Relaxed point defects in K2ZnF4 (I4/mmm)

Each is one defect in a periodic cell, named by the atoms that it adds and removes. Nearby atoms may have rearranged, and its site needn't be the most stable one. Unless it was free, the lattice is the bulk crystal's, which may come from another functional.

Ba in place of one K atom (BaF36K17Zn9, charge +1), loosely relaxed in r2SCAN:
63
Lattice="-6.0702 -6.0702 -6.5246 -6.0702 6.0702 -6.5246 6.0702 -6.0702 -6.5246" pbc="T T T"
F -4.13 -8.007 -15.078
F -8.002 -4.133 -15.071
F -4.134 -4.129 -15.072
Ba -6.049 -6.062 -14.946
K -1.977 -6.071 -14.948
K -6.07 -1.975 -14.948
K -2.004 -2.004 -14.936
F -2.034 -8.088 -13.081
F -2.034 -4.054 -13.083
F -8.087 -2.034 -13.079
F -4.055 -2.034 -13.079
F 0 -10.125 -13.021
Zn -0.001 -8.098 -13.048
F -4.082 -6.072 -13.047
F -0.001 -6.071 -13.047
F -6.072 -4.084 -13.044
Zn -4.031 -4.033 -13.022
F 0 -2.018 -13.022
F -10.124 -0.001 -13.022
F -6.07 -0.001 -13.046
F -2.017 -0.002 -13.022
K -2.052 -10.087 -11.182
K -2.01 -6.071 -11.159
K -10.088 -2.051 -11.18
K -2.053 -2.056 -11.185
K -6.07 -2.011 -11.156
K -6.069 -6.07 -11.1
F -0.004 -8.1 -11.04
F -4.038 -4.041 -11.024
F -0.004 -4.047 -11.04
F -8.1 -0.004 -11.04
F -4.044 -0.004 -11.039
F -0.003 -0.005 -10.994
F -1.938 -1.937 -8.551
F -6.067 -6.069 -8.531
F -2.032 -6.068 -8.537
F 2.039 -6.067 -8.537
F -6.066 -2.032 -8.535
F -6.065 2.039 -8.538
K -4.071 -4.072 -8.411
K 0 -4.102 -8.423
K 4.068 -4.068 -8.41
K -4.103 -0.001 -8.422
K -4.067 4.067 -8.411
F -2.018 -4.038 -6.556
F 2.016 -4.038 -6.557
F -4.037 -2.018 -6.556
F -4.037 2.015 -6.555
Zn -2.027 -6.071 -6.525
Zn 2.027 -6.071 -6.524
Zn -2.041 -2.042 -6.501
F -0.001 -1.988 -6.527
Zn 2.039 -2.041 -6.503
F -1.988 -0.002 -6.527
Zn -6.071 2.026 -6.525
Zn -2.04 2.039 -6.495
Zn -6.07 6.069 -6.524
K -4.017 -4.019 -4.653
K 0.001 -4.061 -4.634
K -4.062 -0.001 -4.632
F -2.032 -2.033 -4.504
F 2.026 -2.038 -4.503
F -2.042 2.028 -4.497
